Relaxed structures from a DFT study of these cases:
- Fe (Im-3m)
- pseudomorphic Fe on Rh(110)

They can include metastable forms and reference structures, such as a clean host or a free molecule. Learned potentials proposed many of the starting structures, and made any amorphous part.

Whole layers (FeRh11, net moment 5.4 μB), relaxed in r2SCAN+rVV10 with the first 3 atoms held:
12
Lattice="2.6787 0 0 0 3.7882 0 0 0 35.4" pbc="T T F"
Rh 0 0 2
Rh 1.339 1.894 3.339
Rh 0 0 4.679
Rh 1.339 1.894 6.031
Rh 0 0 7.344
Rh 1.339 1.894 8.686
Rh 0 0 10.027
Rh 1.339 1.894 11.355
Rh 0 0 12.704
Rh 1.339 1.894 14.045
Rh 0 0 15.495
Fe 1.339 1.894 16.523

Whole layers (FeRh11, net moment 3.5 μB), relaxed in PBEsol with the first 3 atoms held:
12
Lattice="2.673 0 0 0 3.7802 0 0 0 35.3253" pbc="T T F"
Rh 0 0 1.996
Rh 1.337 1.89 3.332
Rh 0 0 4.669
Rh 1.337 1.89 6.014
Rh 0 0 7.325
Rh 1.337 1.89 8.664
Rh 0 0 10.002
Rh 1.337 1.89 11.332
Rh 0 0 12.676
Rh 1.337 1.89 14.007
Rh 0 0 15.441
Fe 1.337 1.89 16.47

Whole layers (FeRh11, net moment 3.6 μB), relaxed in rev-vdW-DF2 with the first 3 atoms held:
12
Lattice="2.6953 0 0 0 3.8117 0 0 0 35.6195" pbc="T T F"
Rh 0 0 2.012
Rh 1.348 1.906 3.36
Rh 0 0 4.708
Rh 1.348 1.906 6.066
Rh 0 0 7.386
Rh 1.348 1.906 8.736
Rh 0 0 10.085
Rh 1.348 1.906 11.425
Rh 0 0 12.78
Rh 1.348 1.906 14.124
Rh 0 0 15.573
Fe 1.348 1.906 16.611

Whole layers (FeRh11, net moment 3.9 μB), relaxed in RPBE with the first 3 atoms held:
12
Lattice="2.725 0 0 0 3.8538 0 0 0 36.0131" pbc="T T F"
Rh 0 0 2.035
Rh 1.363 1.927 3.397
Rh 0 0 4.76
Rh 1.363 1.927 6.134
Rh 0 0 7.467
Rh 1.363 1.927 8.831
Rh 0 0 10.197
Rh 1.363 1.927 11.55
Rh 0 0 12.92
Rh 1.363 1.927 14.281
Rh 0 0 15.754
Fe 1.363 1.927 16.799

Whole layers (Fe2Rh11, net moment 6.1 μB), relaxed in PBEsol with the first 3 atoms held:
13
Lattice="2.673 0 0 0 3.7802 0 0 0 35.3253" pbc="T T F"
Rh 0 0 1.996
Rh 1.337 1.89 3.332
Rh 0 0 4.669
Rh 1.336 1.89 6.017
Rh 2.672 0 7.32
Rh 1.336 1.89 8.666
Rh 2.672 0 10.004
Rh 1.335 1.89 11.325
Rh 2.671 0 12.681
Rh 1.335 1.89 14.026
Rh 2.671 0 15.381
Fe 1.335 1.89 16.644
Fe 2.672 0 17.763

Whole layers (Fe2Rh11, net moment 6.2 μB), relaxed in rev-vdW-DF2 with the first 3 atoms held:
13
Lattice="2.6953 0 0 0 3.8117 0 0 0 35.6195" pbc="T T F"
Rh 0 0 2.012
Rh 1.348 1.906 3.36
Rh 0 0 4.708
Rh 1.347 1.906 6.069
Rh 2.695 0 7.381
Rh 1.347 1.906 8.739
Rh 2.694 0 10.087
Rh 1.346 1.906 11.419
Rh 2.693 0 12.787
Rh 1.346 1.906 14.142
Rh 2.694 0 15.513
Fe 1.346 1.906 16.785
Fe 2.694 0 17.918

Whole layers (Fe2Rh11, net moment 6.5 μB), relaxed in RPBE with the first 3 atoms held:
13
Lattice="2.725 0 0 0 3.8538 0 0 0 36.0131" pbc="T T F"
Rh 0 0 2.035
Rh 1.363 1.927 3.397
Rh 0 0 4.76
Rh 1.363 1.927 6.138
Rh 0 0 7.463
Rh 1.363 1.927 8.835
Rh 0.001 0 10.199
Rh 1.363 1.927 11.543
Rh 0 0 12.927
Rh 1.363 1.927 14.299
Rh 0 0 15.692
Fe 1.363 1.927 16.977
Fe 0.002 0 18.133

Whole layers (Fe2Rh11, net moment 7.9 μB), relaxed in r2SCAN+rVV10 with the first 3 atoms held:
13
Lattice="2.6787 0 0 0 3.7882 0 0 0 35.4" pbc="T T F"
Rh 0 0 2
Rh 1.339 1.894 3.339
Rh 0 0 4.679
Rh 1.339 1.894 6.033
Rh 2.678 0 7.338
Rh 1.339 1.894 8.688
Rh 2.678 0 10.027
Rh 1.339 1.894 11.35
Rh 2.678 0 12.708
Rh 1.338 1.894 14.059
Rh 2.677 0 15.432
Fe 1.337 1.894 16.704
Fe 2.676 0 17.843

Whole layers (Fe2Rh11, net moment 7.7 μB), relaxed in r2SCAN+rVV10 with the first 3 atoms held:
13
Lattice="2.6787 0 0 0 3.7882 0 0 0 35.4" pbc="T T F"
Rh 0 0 2
Rh 1.339 1.894 3.339
Rh 0 0 4.679
Rh 1.339 1.894 6.035
Rh 0 0 7.338
Rh 1.339 1.894 8.688
Rh 0 0 10.031
Rh 1.339 1.894 11.344
Rh 0 0 12.718
Rh 1.339 1.894 14.034
Rh 0 0 15.476
Fe 1.339 1.894 16.547
Fe 1.339 0 17.93

Whole layers (Fe2Rh11, net moment 7.9 μB), relaxed in r2SCAN+rVV10 with the first 3 atoms held:
13
Lattice="2.6787 0 0 0 3.7882 0 0 0 35.4" pbc="T T F"
Rh 0 0 2
Rh 1.339 1.894 3.339
Rh 0 0 4.679
Rh 1.339 1.894 6.032
Rh 0 0 7.337
Rh 1.339 1.894 8.694
Rh 0 0 10.024
Rh 1.339 1.894 11.358
Rh 0 0 12.712
Rh 1.339 1.894 14.065
Rh 0 0 15.359
Fe 0 1.894 16.837
Fe 1.339 0 17.683

Whole layers (Fe2Rh11, net moment 7.8 μB), relaxed in r2SCAN+rVV10 with the first 3 atoms held:
13
Lattice="2.6787 0 0 0 3.7882 0 0 0 35.4" pbc="T T F"
Rh 0 0 2
Rh 1.339 1.894 3.339
Rh 0 0 4.679
Rh 1.339 1.894 6.032
Rh 0 0 7.342
Rh 1.339 1.894 8.691
Rh 0 0 10.027
Rh 1.339 1.894 11.361
Rh 0 0 12.7
Rh 1.339 1.894 14.073
Rh 0 0 15.355
Fe 0 1.894 16.78
Fe 0 0 18.156

Whole layers (Fe3Rh11, net moment 8.3 μB), relaxed in PBEsol with the first 3 atoms held:
14
Lattice="2.673 0 0 0 3.7802 0 0 0 35.3253" pbc="T T F"
Rh 0 0 1.996
Rh 1.337 1.89 3.332
Rh 0 0 4.669
Rh 1.337 1.89 6.016
Rh 0.001 0 7.324
Rh 1.338 1.89 8.665
Rh 0 0 10.005
Rh 1.337 1.89 11.331
Rh 0.006 0 12.678
Rh 1.337 1.89 14.019
Rh 2.658 0 15.391
Fe 1.412 1.89 16.583
Fe 0.436 0 17.849
Fe 1.97 1.89 18.837

Whole layers (Fe3Rh11, net moment 8.4 μB), relaxed in rev-vdW-DF2 with the first 3 atoms held:
14
Lattice="2.6953 0 0 0 3.8117 0 0 0 35.6195" pbc="T T F"
Rh 0 0 2.012
Rh 1.348 1.906 3.36
Rh 0 0 4.708
Rh 1.348 1.906 6.068
Rh 0.001 0 7.385
Rh 1.349 1.906 8.737
Rh 2.694 0 10.088
Rh 1.347 1.906 11.424
Rh 0.004 0 12.784
Rh 1.346 1.906 14.136
Rh 2.68 0 15.524
Fe 1.419 1.906 16.725
Fe 0.422 0 18.007
Fe 1.962 1.906 19.008

Whole layers (Fe3Rh11, net moment 8.9 μB), relaxed in RPBE with the first 3 atoms held:
14
Lattice="2.725 0 0 0 3.8538 0 0 0 36.0131" pbc="T T F"
Rh 0 0 2.035
Rh 1.363 1.927 3.397
Rh 0 0 4.76
Rh 1.363 1.927 6.136
Rh 0.001 0 7.466
Rh 1.363 1.927 8.833
Rh 2.724 0 10.199
Rh 1.362 1.927 11.549
Rh 0.003 0 12.925
Rh 1.361 1.927 14.291
Rh 2.707 0 15.699
Fe 1.448 1.927 16.922
Fe 0.418 0 18.232
Fe 1.96 1.927 19.275

Whole layers (Fe3Rh11, net moment 10.7 μB), relaxed in r2SCAN+rVV10 with the first 3 atoms held:
14
Lattice="2.6787 0 0 0 3.7882 0 0 0 35.4" pbc="T T F"
Rh 0 0 2
Rh 1.339 1.894 3.339
Rh 0 0 4.679
Rh 1.34 1.894 6.031
Rh 0.001 0 7.342
Rh 1.34 1.894 8.688
Rh 0.003 0 10.026
Rh 1.343 1.894 11.355
Rh 0.001 0 12.709
Rh 1.343 1.894 14.05
Rh 0.023 0 15.437
Fe 1.201 1.894 16.647
Fe 2.206 0 17.931
Fe 0.701 1.894 18.989

Whole layers (Fe3Rh11, net moment 10.7 μB), relaxed in r2SCAN+rVV10 with the first 3 atoms held:
14
Lattice="2.6787 0 0 0 3.7882 0 0 0 35.4" pbc="T T F"
Rh 0 0 2
Rh 1.339 1.894 3.339
Rh 0 0 4.679
Rh 1.339 1.894 6.032
Rh 0 0 7.341
Rh 1.339 1.894 8.691
Rh 0 0 10.028
Rh 1.339 1.894 11.352
Rh 0 0 12.719
Rh 1.339 1.894 14.03
Rh 0 0 15.484
Fe 1.339 1.894 16.568
Fe 1.339 0 17.946
Fe 1.339 1.894 19.271

Whole layers (Fe3Rh11, net moment 10.7 μB), relaxed in r2SCAN+rVV10 with the first 3 atoms held:
14
Lattice="2.6787 0 0 0 3.7882 0 0 0 35.4" pbc="T T F"
Rh 0 0 2
Rh 1.339 1.894 3.339
Rh 0 0 4.679
Rh 1.339 1.894 6.031
Rh 2.678 0 7.342
Rh 1.339 1.894 8.688
Rh 2.677 0 10.026
Rh 1.337 1.894 11.355
Rh 0.001 0 12.708
Rh 1.339 1.894 14.05
Rh 2.659 0 15.437
Fe 1.485 1.894 16.647
Fe 0.483 0 17.931
Fe 1.99 1.894 18.987

Whole layers (Fe3Rh11, net moment 10.8 μB), relaxed in r2SCAN+rVV10 with the first 3 atoms held:
14
Lattice="2.6787 0 0 0 3.7882 0 0 0 35.4" pbc="T T F"
Rh 0 0 2
Rh 1.339 1.894 3.339
Rh 0 0 4.679
Rh 1.339 1.894 6.031
Rh 0 0 7.339
Rh 1.339 1.894 8.694
Rh 0 0 10.022
Rh 1.339 1.894 11.361
Rh 0 0 12.705
Rh 1.339 1.894 14.067
Rh 0 0 15.353
Fe 0 1.894 16.822
Fe 1.339 0 17.709
Fe 1.339 1.894 19.094

Whole layers (Fe3Rh11, net moment 10.5 μB), relaxed in r2SCAN+rVV10 with the first 3 atoms held:
14
Lattice="2.6787 0 0 0 3.7882 0 0 0 35.4" pbc="T T F"
Rh 0 0 2
Rh 1.339 1.894 3.339
Rh 0 0 4.679
Rh 1.339 1.894 6.032
Rh 0 0 7.344
Rh 1.339 1.894 8.694
Rh 0 0 10.025
Rh 1.339 1.894 11.363
Rh 0 0 12.699
Rh 1.339 1.894 14.075
Rh 0 0 15.349
Fe 0 1.894 16.781
Fe 0 0 18.213
Fe 1.339 1.894 19.007

Whole layers (Fe3Rh11, net moment 10.8 μB), relaxed in r2SCAN+rVV10 with the first 3 atoms held:
14
Lattice="2.6787 0 0 0 3.7882 0 0 0 35.4" pbc="T T F"
Rh 0 0 2
Rh 1.339 1.894 3.339
Rh 0 0 4.679
Rh 1.339 1.894 6.03
Rh 0 0 7.343
Rh 1.339 1.894 8.693
Rh 0 0 10.021
Rh 1.339 1.894 11.361
Rh 0 0 12.699
Rh 1.339 1.894 14.073
Rh 0 0 15.358
Fe 0 1.894 16.777
Fe 0 0 18.142
Fe 0 1.894 19.474

Whole layers (FeRh11, net moment 5.9 μB), relaxed in r2SCAN+rVV10 with the first 3 atoms held:
12
Lattice="2.6787 0 0 0 3.7882 0 0 0 35.4" pbc="T T F"
Rh 0 0 2
Rh 1.339 1.894 3.339
Rh 0 0 4.679
Rh 1.339 1.894 6.025
Rh 0 0 7.348
Rh 1.339 1.894 8.682
Rh 0 0 10.02
Rh 1.339 1.894 11.382
Rh 0 0 12.714
Rh 1.339 1.894 14.051
Fe 0 0 15.424
Rh 1.339 1.894 16.614

Whole layers (FeRh11, net moment 3.6 μB), relaxed in PBEsol with the first 3 atoms held:
12
Lattice="2.673 0 0 0 3.7802 0 0 0 35.3253" pbc="T T F"
Rh 0 0 1.996
Rh 1.337 1.89 3.332
Rh 0 0 4.669
Rh 1.337 1.89 6.011
Rh 0 0 7.327
Rh 1.337 1.89 8.66
Rh 0 0 10.001
Rh 1.337 1.89 11.354
Rh 0 0 12.688
Rh 1.337 1.89 14.015
Fe 0 0 15.342
Rh 1.337 1.89 16.53

Whole layers (FeRh11, net moment 3.7 μB), relaxed in rev-vdW-DF2 with the first 3 atoms held:
12
Lattice="2.6953 0 0 0 3.8117 0 0 0 35.6195" pbc="T T F"
Rh 0 0 2.012
Rh 1.348 1.906 3.36
Rh 0 0 4.708
Rh 1.348 1.906 6.062
Rh 0 0 7.389
Rh 1.348 1.906 8.732
Rh 0 0 10.083
Rh 1.348 1.906 11.449
Rh 0 0 12.794
Rh 1.348 1.906 14.133
Fe 0 0 15.475
Rh 1.348 1.906 16.677

Whole layers (FeRh11, net moment 4.2 μB), relaxed in RPBE with the first 3 atoms held:
12
Lattice="2.725 0 0 0 3.8538 0 0 0 36.0131" pbc="T T F"
Rh 0 0 2.035
Rh 1.363 1.927 3.397
Rh 0 0 4.76
Rh 1.363 1.927 6.13
Rh 0 0 7.471
Rh 1.363 1.927 8.828
Rh 0 0 10.193
Rh 1.363 1.927 11.577
Rh 0 0 12.932
Rh 1.363 1.927 14.291
Fe 0 0 15.662
Rh 1.363 1.927 16.878
